Relaxed structures from a DFT study of Ge on Mo's site in free-standing monolayer 2H-MoS2

They can include metastable forms and reference structures, such as a clean host or a free molecule. Learned potentials proposed many of the starting structures, and made any amorphous part.

A slab (GeMo35S72, charge +2, net moment 2 μB), relaxed in r2SCAN+rVV10:
108
Lattice="19.0338 0 0 -9.5169 16.4837 0 0 0 19" pbc="T T F"
S 6.354 1.835 7.941
S 9.514 1.833 7.94
S 12.682 1.838 7.94
S -1.594 4.638 7.922
S 1.599 4.629 7.926
S 4.767 4.584 7.943
S 7.933 4.58 7.943
S 11.1 4.578 7.945
S 14.264 4.577 7.941
S -3.18 7.333 7.944
S -0.002 7.343 7.944
S 3.177 7.336 7.941
S 6.347 7.322 7.941
S 9.515 7.319 7.943
S 12.684 7.323 7.94
S -4.757 10.063 7.942
S -1.588 10.075 7.94
S 1.582 10.073 7.941
S 4.749 10.06 7.941
S 7.928 10.059 7.942
S 11.103 10.059 7.941
S -6.317 12.791 7.93
S -3.162 12.812 7.945
S -0.005 12.817 7.94
S 3.154 12.809 7.944
S 6.306 12.781 7.926
S 4.701 15.541 7.921
S -4.72 15.554 7.929
S -1.579 15.568 7.942
S 1.574 15.567 7.943
S 3.175 1.839 7.954
S 15.877 1.821 7.958
S -0.005 1.911 7.968
S 9.51 12.808 7.953
S -7.894 15.545 7.971
S 7.858 15.531 7.967
Mo 6.356 0 9.501
Mo 9.515 0.004 9.501
Mo 12.677 0.002 9.5
Ge 19.02 0.007 9.486
Mo 7.936 2.748 9.502
Mo 11.097 2.743 9.501
Mo 14.27 2.746 9.5
Mo 1.624 2.846 9.5
Mo 4.772 2.753 9.501
Mo -1.61 2.866 9.501
Mo 0 5.511 9.501
Mo 3.18 5.511 9.501
Mo 6.347 5.496 9.502
Mo 9.516 5.492 9.502
Mo 12.687 5.498 9.501
Mo 15.851 5.5 9.5
Mo 1.587 8.247 9.501
Mo 4.76 8.238 9.502
Mo 7.928 8.234 9.502
Mo 11.102 8.233 9.501
Mo 14.268 8.237 9.501
Mo -1.591 8.251 9.501
Mo -3.172 10.982 9.501
Mo -0.003 10.988 9.501
Mo 3.166 10.982 9.501
Mo 6.332 10.97 9.501
Mo 9.515 10.969 9.501
Mo 12.693 10.975 9.501
Mo -7.88 13.669 9.5
Mo -4.748 13.728 9.501
Mo -1.582 13.735 9.501
Mo 1.573 13.732 9.501
Mo 4.742 13.723 9.5
Mo 7.865 13.652 9.499
Mo 6.228 16.44 9.498
Mo -6.261 16.467 9.5
S 3.174 1.839 11.047
S 15.877 1.82 11.041
S -0.006 1.906 11.026
S 9.509 12.81 11.047
S -7.899 15.548 11.023
S 7.862 15.534 11.024
S 6.354 1.834 11.061
S 9.515 1.833 11.063
S 12.683 1.837 11.06
S -1.594 4.637 11.079
S 1.598 4.628 11.076
S 4.767 4.583 11.061
S 7.933 4.58 11.06
S 11.1 4.578 11.058
S 14.265 4.576 11.06
S -3.18 7.332 11.058
S -0.002 7.343 11.058
S 3.176 7.336 11.062
S 6.347 7.322 11.062
S 9.515 7.319 11.06
S 12.684 7.323 11.063
S -4.757 10.063 11.06
S -1.588 10.075 11.062
S 1.582 10.073 11.061
S 4.749 10.061 11.061
S 7.928 10.06 11.061
S 11.103 10.06 11.061
S -6.318 12.792 11.072
S -3.163 12.812 11.058
S -0.005 12.817 11.062
S 3.154 12.81 11.057
S 6.307 12.782 11.074
S 4.702 15.542 11.077
S -4.721 15.554 11.072
S -1.579 15.568 11.06
S 1.575 15.567 11.058

A slab (GeMo35S72, charge +2), relaxed in r2SCAN+rVV10:
108
Lattice="19.0338 0 0 -9.5169 16.4837 0 0 0 19" pbc="T T F"
S 7.734 15.453 7.721
S 12.675 1.847 7.849
S 15.903 1.865 7.849
S 7.938 10.052 7.849
S 6.262 12.729 7.778
S 3.122 12.791 7.842
S 4.638 15.541 7.778
S 6.338 1.837 7.945
S 9.502 1.837 7.889
S -1.557 4.606 7.931
S 4.761 4.569 7.945
S 7.928 4.576 7.899
S 11.1 4.584 7.876
S 14.28 4.591 7.872
S -3.166 7.328 7.897
S 0.009 7.314 7.922
S 3.17 7.304 7.912
S 6.343 7.309 7.889
S 9.521 7.32 7.876
S 12.694 7.328 7.874
S 4.739 10.038 7.865
S -4.754 10.078 7.897
S -1.591 10.071 7.898
S 1.571 10.053 7.888
S 11.116 10.071 7.872
S -6.307 12.832 7.931
S -3.178 12.834 7.923
S -0.025 12.817 7.888
S 9.568 12.84 7.851
S -1.606 15.576 7.912
S 1.546 15.568 7.865
S 3.177 1.833 8.026
S 1.603 4.535 7.983
S -4.788 15.604 7.984
S -0.031 1.744 8.157
S -8.025 15.584 8.159
Mo 7.836 13.681 9.275
Mo 6.251 16.428 9.273
Mo 9.516 0.005 9.449
Mo 12.669 0.006 9.399
Mo 11.105 2.748 9.429
Mo 14.273 2.743 9.407
Mo 9.522 5.497 9.441
Mo 12.691 5.499 9.432
Mo 4.763 8.237 9.448
Mo 7.933 8.242 9.429
Mo 11.109 8.24 9.432
Mo 14.271 8.239 9.445
Mo 3.164 10.981 9.424
Mo 6.341 10.968 9.399
Mo 9.512 10.988 9.407
Mo 1.576 13.732 9.424
Mo 4.73 13.719 9.364
Mo 6.364 0.006 9.504
Mo -1.602 2.839 9.518
Mo 4.79 2.765 9.536
Mo 7.946 2.757 9.471
Mo 0.013 5.504 9.508
Mo 3.188 5.508 9.504
Mo 6.361 5.502 9.471
Mo 15.852 5.497 9.457
Mo -1.586 8.246 9.462
Mo 1.592 8.242 9.467
Mo -3.168 10.987 9.463
Mo -0.002 10.987 9.45
Mo 12.687 10.98 9.458
Mo -7.859 13.676 9.52
Mo -4.744 13.743 9.508
Mo -1.583 13.74 9.467
Mo 3.233 0.044 9.619
Mo 1.655 2.777 9.618
Ge 0.393 0.225 10.004
S 7.939 15.571 10.773
S 15.848 1.767 10.936
S 6.328 12.832 10.92
S 9.455 12.84 10.937
S 4.762 15.547 10.919
S 9.543 1.836 11.009
S 12.696 1.827 10.971
S 7.958 4.593 11.021
S 11.111 4.579 10.99
S 14.258 4.559 10.991
S -3.187 7.333 11.01
S 6.362 7.345 11.009
S 9.521 7.331 10.99
S 12.683 7.322 10.997
S 0.002 7.358 11.036
S 3.19 7.357 11.034
S -4.759 10.057 11.01
S -1.581 10.076 11.018
S 1.595 10.086 11.006
S 4.764 10.084 10.981
S 7.931 10.08 10.971
S 11.077 10.067 10.991
S -3.144 12.806 11.036
S 0.016 12.821 11.006
S 3.179 12.824 10.964
S -1.55 15.567 11.034
S 1.599 15.566 10.981
S 6.4 1.843 11.062
S 1.619 4.648 11.103
S 4.797 4.62 11.062
S -1.614 4.651 11.06
S -6.295 12.76 11.061
S -4.682 15.561 11.104
S 3.257 1.88 11.161
S -0.039 2.05 11.277
S -7.76 15.424 11.279

A slab (GeMo35S72, charge +2, net moment 2 μB), relaxed in r2SCAN+rVV10:
108
Lattice="19.0338 0 0 -9.5169 16.4837 0 0 0 19" pbc="T T F"
S 9.51 1.829 7.742
S 12.685 1.825 7.714
S 15.9 1.808 7.695
S 11.104 4.577 7.73
S 14.278 4.583 7.713
S -1.586 4.66 7.712
S 12.687 7.331 7.741
S -3.18 7.35 7.737
S 0.004 7.355 7.743
S 1.577 10.077 7.748
S 3.148 12.801 7.743
S 6.319 12.76 7.75
S 4.686 15.526 7.712
S 1.56 15.561 7.737
S 6.341 1.825 7.789
S 0.033 1.959 7.811
S 1.625 4.63 7.75
S 4.774 4.569 7.775
S 7.935 4.573 7.753
S 3.184 7.336 7.753
S 6.355 7.319 7.755
S 9.523 7.323 7.752
S -4.774 10.094 7.774
S -1.602 10.091 7.755
S 4.754 10.056 7.753
S 7.945 10.063 7.774
S 11.106 10.078 7.788
S -3.208 12.84 7.804
S -0.025 12.824 7.755
S 7.835 15.474 7.81
S -1.613 15.57 7.775
S 3.178 1.796 7.856
S 9.55 12.832 7.854
S -6.38 12.867 7.864
S -4.817 15.574 7.865
S -8.246 15.749 8.296
Mo -1.56 2.843 9.237
Mo 6.273 16.411 9.236
Mo 9.515 0.003 9.308
Mo 12.67 -0.001 9.285
Mo 7.946 2.747 9.319
Mo 11.112 2.743 9.285
Mo 14.291 2.737 9.253
Mo 1.64 2.857 9.342
Mo -3.182 5.509 9.285
Mo 0.008 5.528 9.299
Mo 3.195 5.523 9.325
Mo 6.36 5.497 9.318
Mo 9.528 5.487 9.301
Mo 12.697 5.487 9.285
Mo 4.765 8.237 9.313
Mo 7.935 8.226 9.318
Mo 11.11 8.227 9.318
Mo 14.271 8.241 9.307
Mo -1.591 8.254 9.302
Mo 1.589 8.253 9.307
Mo -3.177 10.989 9.334
Mo -0.007 10.992 9.311
Mo 3.162 10.979 9.307
Mo 6.33 10.954 9.324
Mo 7.862 13.633 9.341
Mo -1.589 13.739 9.334
Mo 1.572 13.732 9.302
Mo 4.732 13.711 9.299
Mo 6.352 0.005 9.364
Mo 4.781 2.759 9.362
Mo 9.517 10.962 9.361
Mo 12.688 10.978 9.363
Mo -4.765 13.739 9.408
Mo 3.245 0.009 9.518
Mo 11.131 13.666 9.517
Ge -9.35 16.386 10.221
S 12.711 1.837 10.831
S 15.904 1.806 10.765
S -1.594 4.619 10.844
S 11.12 4.568 10.847
S 14.28 4.555 10.831
S 4.719 15.553 10.843
S 9.543 1.835 10.863
S 6.386 1.851 10.907
S 4.785 4.611 10.892
S 7.954 4.581 10.87
S 1.6 4.668 10.894
S -3.176 7.326 10.855
S -0.004 7.348 10.862
S 6.352 7.321 10.876
S 9.526 7.303 10.87
S 12.698 7.3 10.862
S 3.178 7.35 10.876
S -4.746 10.042 10.891
S 7.916 10.033 10.891
S 11.106 10.026 10.906
S -1.582 10.069 10.874
S 1.58 10.076 10.869
S 4.739 10.055 10.876
S -3.142 12.802 10.913
S 0.005 12.818 10.875
S 3.15 12.811 10.862
S 6.273 12.763 10.894
S -1.554 15.571 10.892
S 1.583 15.569 10.855
S 3.201 1.909 10.956
S 0.015 2.017 10.951
S -6.288 12.733 10.993
S 9.463 12.755 10.955
S 7.777 15.46 10.95
S -4.656 15.56 10.994
S -7.683 15.423 11.305

A slab (GeMo35S72, net moment 2 μB), relaxed in r2SCAN+rVV10:
108
Lattice="19.0338 0 0 -9.5169 16.4837 0 0 0 19" pbc="T T F"
S 6.363 1.834 7.944
S 9.522 1.835 7.942
S 12.685 1.832 7.944
S -1.585 4.624 7.926
S 1.603 4.626 7.928
S 4.769 4.595 7.944
S 7.938 4.584 7.942
S 11.107 4.582 7.944
S 14.276 4.58 7.945
S -3.174 7.335 7.942
S 0.002 7.342 7.943
S 3.175 7.343 7.937
S 6.349 7.33 7.941
S 9.52 7.329 7.943
S 12.69 7.327 7.942
S -4.752 10.069 7.942
S -1.585 10.075 7.939
S 1.579 10.075 7.939
S 4.745 10.064 7.94
S 7.928 10.071 7.943
S 11.104 10.074 7.944
S -6.306 12.8 7.925
S -3.159 12.816 7.943
S -0.003 12.816 7.94
S 3.148 12.808 7.942
S 6.291 12.781 7.927
S 4.697 15.543 7.927
S -4.71 15.561 7.928
S -1.571 15.564 7.938
S 1.571 15.563 7.941
S 3.197 1.847 7.952
S 15.87 1.825 7.963
S 0.018 1.877 7.985
S 9.515 12.833 7.962
S 7.847 15.52 7.979
S -7.884 15.562 7.985
Ge 0.014 0.009 9.499
Mo 3.271 0.009 9.498
Mo 9.517 0 9.499
Mo 11.105 2.749 9.5
Mo 14.269 2.748 9.501
Mo -1.603 2.842 9.5
Mo 1.642 2.83 9.498
Mo 4.779 2.76 9.497
Mo 7.942 2.753 9.498
Mo -3.17 5.509 9.5
Mo 0.006 5.514 9.499
Mo 3.178 5.526 9.498
Mo 6.354 5.503 9.498
Mo 9.521 5.498 9.499
Mo 12.692 5.499 9.5
Mo -4.758 8.243 9.499
Mo 4.758 8.244 9.498
Mo 7.932 8.244 9.498
Mo 11.107 8.243 9.499
Mo -1.587 8.251 9.499
Mo 1.589 8.252 9.499
Mo -6.331 10.985 9.499
Mo -3.166 10.985 9.499
Mo -0.003 10.988 9.499
Mo 3.16 10.981 9.5
Mo 6.324 10.972 9.5
Mo 9.514 10.985 9.499
Mo -7.858 13.676 9.499
Mo -4.739 13.734 9.498
Mo -1.577 13.735 9.499
Mo 1.572 13.731 9.5
Mo 4.726 13.719 9.501
Mo 7.842 13.662 9.501
Mo 6.235 16.446 9.501
Mo -3.144 16.475 9.498
Mo 3.147 16.476 9.501
S 3.198 1.847 11.044
S 15.871 1.826 11.039
S 0.019 1.877 11.014
S 9.516 12.832 11.038
S 7.848 15.52 11.023
S -7.883 15.563 11.013
S 6.362 1.834 11.052
S 9.521 1.835 11.056
S 12.684 1.832 11.057
S -1.585 4.625 11.074
S 1.604 4.626 11.069
S 4.769 4.595 11.052
S 7.937 4.584 11.054
S 11.106 4.582 11.054
S 14.276 4.581 11.055
S -3.173 7.336 11.056
S 0.002 7.342 11.054
S 3.176 7.342 11.059
S 6.349 7.33 11.055
S 9.52 7.329 11.054
S 12.69 7.328 11.057
S -4.752 10.069 11.056
S -1.586 10.075 11.059
S 1.579 10.074 11.059
S 4.745 10.063 11.059
S 7.928 10.07 11.056
S 11.104 10.074 11.054
S -6.305 12.8 11.073
S -3.159 12.816 11.054
S -0.004 12.816 11.059
S 3.147 12.807 11.059
S 6.291 12.78 11.074
S 4.697 15.543 11.075
S -4.71 15.561 11.069
S -1.572 15.564 11.06
S 1.57 15.563 11.059

A slab (GeMo35S72, net moment 2 μB), relaxed in r2SCAN+rVV10:
108
Lattice="19.0338 0 0 -9.5169 16.4837 0 0 0 19" pbc="T T F"
S -7.769 15.498 7.775
S 7.767 15.498 7.777
S 7.916 10.034 7.93
S 11.118 10.033 7.93
S -4.74 10.05 7.948
S 4.74 10.051 7.948
S 9.516 12.748 7.865
S -6.3 12.765 7.892
S -3.149 12.804 7.947
S 3.149 12.805 7.947
S 6.301 12.767 7.893
S -4.685 15.552 7.914
S 4.686 15.553 7.916
S 6.341 1.843 7.977
S 9.517 1.833 7.975
S 12.693 1.842 7.98
S 3.137 1.874 8.018
S 15.896 1.873 8.019
S -1.571 4.596 8.029
S 1.57 4.597 8.027
S 4.75 4.582 7.991
S 7.928 4.572 7.978
S 11.107 4.572 7.979
S 14.284 4.581 7.993
S -3.165 7.325 7.984
S 0 7.329 7.998
S 3.165 7.327 7.982
S 6.336 7.309 7.966
S 9.517 7.304 7.959
S 12.698 7.308 7.967
S -1.578 10.065 7.968
S 1.578 10.066 7.967
S 0 12.815 7.959
S -1.57 15.568 7.962
S 1.571 15.568 7.963
S 0 1.798 8.187
Ge 9.516 16.09 9.135
Mo 7.917 13.656 9.405
Mo 11.118 13.655 9.405
Mo 7.933 2.743 9.533
Mo 11.101 2.742 9.535
Mo 4.761 2.754 9.547
Mo 14.273 2.753 9.55
Mo 6.344 5.492 9.536
Mo 9.517 5.488 9.529
Mo 12.69 5.492 9.538
Mo -4.759 8.242 9.525
Mo 4.759 8.243 9.524
Mo 7.929 8.228 9.508
Mo 11.105 8.228 9.509
Mo -1.588 8.255 9.543
Mo 1.587 8.255 9.542
Mo -6.332 10.973 9.485
Mo -3.169 10.983 9.512
Mo 0 10.992 9.524
Mo 3.169 10.983 9.512
Mo 6.332 10.974 9.485
Mo 9.517 10.959 9.462
Mo -4.75 13.722 9.48
Mo -1.58 13.732 9.514
Mo 1.58 13.732 9.515
Mo 4.75 13.722 9.481
Mo -6.249 16.459 9.461
Mo -3.158 16.475 9.515
Mo 0 16.482 9.527
Mo 3.157 16.475 9.517
Mo 6.25 16.458 9.464
Mo -1.592 2.839 9.65
Mo 1.592 2.84 9.649
Mo -3.178 5.518 9.559
Mo 0 5.532 9.587
Mo 3.179 5.519 9.557
S -7.97 15.621 10.867
S 7.971 15.621 10.868
S 7.934 10.074 11.04
S 11.099 10.074 11.041
S -6.365 12.82 11.022
S 6.365 12.82 11.022
S 9.517 12.811 10.983
S 3.187 1.79 11.094
S 6.351 1.819 11.088
S 9.516 1.825 11.09
S 12.682 1.819 11.09
S 15.848 1.79 11.096
S 4.769 4.583 11.104
S 7.934 4.576 11.089
S 11.099 4.576 11.09
S 14.265 4.583 11.106
S 6.351 7.331 11.08
S 9.517 7.327 11.072
S 12.683 7.331 11.081
S -3.185 7.356 11.101
S 0 7.375 11.117
S 3.185 7.356 11.1
S -4.766 10.082 11.067
S -1.59 10.092 11.085
S 1.59 10.092 11.085
S 4.766 10.082 11.067
S -3.18 12.817 11.057
S 0 12.823 11.077
S 3.18 12.817 11.058
S -4.743 15.536 11.057
S 4.743 15.536 11.059
S -1.583 15.559 11.078
S 1.582 15.558 11.079
S 0.001 2.023 11.225
S -1.61 4.671 11.164
S 1.611 4.672 11.164

A slab (GeMo35S72), relaxed in r2SCAN+rVV10:
108
Lattice="19.0338 0 0 -9.5169 16.4837 0 0 0 19" pbc="T T F"
S 6.346 1.83 7.945
S 9.516 1.832 7.941
S 12.678 1.829 7.941
S -1.594 4.623 7.93
S 4.758 4.58 7.945
S 7.93 4.578 7.943
S 11.101 4.579 7.942
S 14.271 4.582 7.946
S 1.593 4.655 7.917
S -3.175 7.338 7.938
S -0.002 7.348 7.942
S 3.176 7.345 7.939
S 6.345 7.325 7.941
S 9.517 7.323 7.942
S 12.687 7.324 7.94
S -4.749 10.064 7.938
S -1.583 10.075 7.937
S 1.584 10.079 7.937
S 4.751 10.069 7.938
S 7.923 10.064 7.941
S 11.104 10.066 7.946
S -6.312 12.791 7.93
S -3.154 12.807 7.942
S 0.004 12.816 7.937
S 3.161 12.814 7.939
S 6.317 12.794 7.934
S -4.689 15.535 7.917
S -1.568 15.561 7.939
S 1.579 15.563 7.938
S 4.721 15.555 7.934
S 3.15 1.819 7.977
S 15.858 1.845 7.952
S 0.021 1.908 7.987
S 9.526 12.808 7.951
S -7.855 15.549 7.986
S 7.897 15.55 7.992
Ge 0.024 0.011 9.506
Mo 4.759 2.747 9.5
Mo 7.932 2.745 9.498
Mo 11.099 2.748 9.498
Mo 14.261 2.745 9.499
Mo 17.39 2.832 9.501
Mo 1.595 2.891 9.502
Mo -3.173 5.519 9.499
Mo 0.002 5.523 9.499
Mo 3.174 5.523 9.499
Mo 6.344 5.496 9.498
Mo 9.515 5.493 9.498
Mo 12.686 5.498 9.498
Mo -4.759 8.241 9.497
Mo 4.759 8.246 9.498
Mo 7.93 8.237 9.498
Mo 11.104 8.236 9.498
Mo -1.59 8.253 9.497
Mo 1.589 8.258 9.497
Mo -6.324 10.976 9.498
Mo -3.164 10.98 9.497
Mo 0.001 10.989 9.497
Mo 3.166 10.986 9.497
Mo 6.329 10.974 9.498
Mo 9.508 10.976 9.499
Mo 11.144 13.644 9.501
Mo -4.733 13.723 9.499
Mo -1.571 13.73 9.497
Mo 1.581 13.732 9.497
Mo 4.739 13.725 9.499
Mo 7.892 13.682 9.501
Mo -6.217 16.418 9.501
Mo -3.147 16.471 9.499
Mo 0.004 16.481 9.497
Mo 3.152 16.477 9.498
Mo 6.277 16.473 9.501
S 3.151 1.82 11.025
S 15.856 1.845 11.049
S 0.021 1.91 11.019
S -7.853 15.548 11.019
S 7.895 15.549 11.013
S 6.347 1.83 11.053
S 9.516 1.831 11.054
S 12.677 1.829 11.056
S -1.595 4.626 11.07
S 4.759 4.581 11.053
S 7.93 4.578 11.053
S 11.101 4.58 11.053
S 14.27 4.583 11.051
S 1.593 4.658 11.083
S -3.176 7.339 11.058
S 3.176 7.346 11.056
S 6.345 7.325 11.054
S 9.517 7.323 11.054
S 12.687 7.324 11.055
S -0.002 7.35 11.054
S -4.748 10.064 11.058
S -1.582 10.075 11.057
S 1.584 10.079 11.057
S 4.75 10.069 11.057
S 7.922 10.063 11.056
S 11.105 10.065 11.051
S -6.31 12.79 11.069
S -3.152 12.807 11.054
S 0.004 12.815 11.057
S 3.16 12.813 11.056
S 6.315 12.793 11.065
S 9.526 12.806 11.05
S -4.687 15.534 11.082
S -1.567 15.561 11.056
S 1.578 15.562 11.057
S 4.719 15.555 11.065

A slab (GeMo35S72, charge +1, net moment 1 μB), relaxed in r2SCAN+rVV10:
108
Lattice="19.0338 0 0 -9.5169 16.4837 0 0 0 19" pbc="T T F"
S 6.356 1.835 7.942
S 9.519 1.834 7.941
S 12.68 1.834 7.942
S -1.593 4.626 7.926
S 1.597 4.63 7.925
S 4.768 4.586 7.942
S 7.935 4.58 7.943
S 11.102 4.58 7.943
S 14.269 4.584 7.942
S -3.176 7.336 7.941
S 0.001 7.343 7.944
S 3.178 7.338 7.941
S 6.348 7.325 7.941
S 9.519 7.323 7.943
S 12.688 7.325 7.941
S -4.751 10.065 7.941
S -1.584 10.074 7.94
S 1.584 10.075 7.94
S 4.752 10.064 7.941
S 7.929 10.063 7.942
S 11.105 10.064 7.943
S -6.307 12.79 7.927
S -3.158 12.812 7.944
S 0 12.817 7.94
S 3.157 12.811 7.944
S 6.307 12.788 7.928
S -4.708 15.551 7.925
S -1.573 15.566 7.941
S 1.575 15.566 7.942
S 4.711 15.551 7.928
S 3.178 1.834 7.958
S 15.86 1.834 7.957
S 0.006 1.888 7.976
S 9.519 12.816 7.957
S -7.878 15.543 7.977
S 7.877 15.537 7.975
Ge 0.001 0.002 9.499
Mo 9.518 0.002 9.5
Mo 7.938 2.749 9.5
Mo 11.1 2.748 9.5
Mo -1.618 2.842 9.5
Mo 1.619 2.847 9.5
Mo 4.773 2.755 9.5
Mo 14.262 2.753 9.5
Mo -3.177 5.511 9.5
Mo 0.002 5.513 9.499
Mo 3.18 5.513 9.499
Mo 6.35 5.499 9.499
Mo 9.518 5.495 9.5
Mo 12.687 5.498 9.5
Mo -1.588 8.25 9.499
Mo 4.762 8.241 9.499
Mo 7.931 8.237 9.5
Mo 11.106 8.237 9.5
Mo 14.273 8.24 9.5
Mo 1.59 8.25 9.5
Mo -6.333 10.977 9.5
Mo -3.166 10.982 9.5
Mo 0 10.989 9.5
Mo 3.166 10.983 9.5
Mo 6.334 10.974 9.5
Mo 9.516 10.974 9.5
Mo -7.865 13.66 9.501
Mo -4.742 13.728 9.5
Mo -1.577 13.734 9.5
Mo 1.578 13.733 9.5
Mo 4.74 13.725 9.501
Mo 7.864 13.664 9.501
Mo -6.241 16.461 9.5
Mo -3.152 16.48 9.5
Mo 3.154 16.481 9.5
Mo 6.249 16.461 9.501
S 3.178 1.835 11.042
S 15.86 1.835 11.044
S 0.006 1.889 11.024
S 9.519 12.816 11.045
S -7.878 15.543 11.024
S 7.879 15.537 11.026
S 6.356 1.835 11.057
S 9.518 1.834 11.059
S 12.68 1.834 11.058
S -1.593 4.627 11.073
S 1.597 4.631 11.074
S 4.768 4.586 11.057
S 7.935 4.581 11.056
S 11.102 4.581 11.056
S 14.269 4.584 11.057
S -3.176 7.336 11.058
S 0.001 7.342 11.055
S 3.178 7.338 11.058
S 6.348 7.325 11.058
S 9.518 7.323 11.056
S 12.688 7.324 11.059
S -4.751 10.064 11.058
S -1.584 10.074 11.059
S 1.584 10.074 11.06
S 4.752 10.064 11.059
S 7.929 10.062 11.058
S 11.105 10.063 11.057
S -6.307 12.79 11.074
S -3.158 12.812 11.056
S 0 12.817 11.06
S 3.157 12.811 11.057
S 6.306 12.787 11.073
S -4.708 15.55 11.075
S -1.573 15.566 11.059
S 1.575 15.566 11.059
S 4.711 15.551 11.073

A slab (GeMo35S72, charge +1, net moment 3 μB), relaxed in r2SCAN+rVV10:
108
Lattice="19.0338 0 0 -9.5169 16.4837 0 0 0 19" pbc="T T F"
S 6.353 1.834 7.941
S 9.516 1.833 7.94
S 12.679 1.834 7.942
S -1.596 4.624 7.927
S 1.594 4.624 7.927
S 4.766 4.583 7.941
S 7.933 4.579 7.942
S 11.1 4.579 7.942
S 14.266 4.583 7.941
S -3.178 7.335 7.941
S -0.001 7.341 7.943
S 3.176 7.334 7.941
S 6.346 7.323 7.94
S 9.516 7.322 7.942
S 12.686 7.324 7.94
S -4.753 10.063 7.941
S -1.585 10.073 7.94
S 1.583 10.073 7.94
S 4.752 10.063 7.941
S 7.929 10.062 7.941
S 11.103 10.062 7.941
S -6.309 12.788 7.927
S -3.159 12.811 7.943
S -0.001 12.817 7.94
S 3.157 12.811 7.944
S 6.308 12.788 7.928
S -4.714 15.551 7.927
S -1.577 15.566 7.941
S 1.574 15.566 7.941
S 4.712 15.551 7.927
S 3.175 1.832 7.956
S 15.858 1.832 7.957
S -0.001 1.887 7.975
S 9.516 12.816 7.956
S -7.881 15.537 7.975
S 7.879 15.538 7.975
Mo 9.516 0.002 9.5
Ge 19.032 -0.001 9.503
Mo 7.935 2.747 9.499
Mo 11.097 2.747 9.499
Mo -1.618 2.839 9.501
Mo 1.617 2.839 9.5
Mo 4.771 2.754 9.5
Mo 14.261 2.754 9.5
Mo -3.18 5.509 9.499
Mo -0.001 5.511 9.499
Mo 3.178 5.508 9.499
Mo 6.347 5.497 9.499
Mo 9.516 5.493 9.499
Mo 12.685 5.497 9.499
Mo -1.589 8.248 9.499
Mo 1.588 8.248 9.499
Mo 4.76 8.239 9.499
Mo 7.928 8.236 9.499
Mo 11.104 8.236 9.499
Mo 14.271 8.239 9.499
Mo -6.336 10.975 9.499
Mo -3.168 10.982 9.499
Mo -0.001 10.988 9.499
Mo 3.166 10.982 9.5
Mo 6.334 10.974 9.5
Mo 9.516 10.972 9.5
Mo -7.866 13.661 9.5
Mo -4.744 13.726 9.499
Mo -1.579 13.733 9.499
Mo 1.577 13.733 9.5
Mo 4.741 13.726 9.5
Mo 7.865 13.662 9.501
Mo -6.249 16.463 9.5
Mo -3.157 16.48 9.5
Mo 3.155 16.48 9.5
Mo 6.247 16.463 9.501
S 3.175 1.833 11.044
S 15.857 1.832 11.044
S -0.001 1.889 11.028
S 9.516 12.815 11.045
S -7.88 15.537 11.027
S 7.88 15.538 11.028
S 6.353 1.834 11.058
S 9.516 1.833 11.059
S 12.679 1.834 11.058
S -1.596 4.626 11.073
S 1.595 4.625 11.072
S 4.766 4.584 11.057
S 7.933 4.579 11.056
S 11.099 4.579 11.056
S 14.266 4.584 11.058
S -3.178 7.335 11.057
S -0.001 7.341 11.055
S 3.176 7.334 11.057
S 6.346 7.323 11.058
S 9.516 7.322 11.056
S 12.686 7.324 11.058
S -4.753 10.063 11.057
S -1.585 10.073 11.059
S 1.583 10.073 11.059
S 4.752 10.063 11.058
S 7.929 10.062 11.057
S 11.103 10.062 11.057
S -6.309 12.788 11.073
S -3.159 12.811 11.055
S -0.001 12.817 11.059
S 3.157 12.811 11.056
S 6.307 12.788 11.073
S -4.714 15.551 11.073
S -1.576 15.566 11.058
S 1.574 15.566 11.058
S 4.711 15.551 11.073
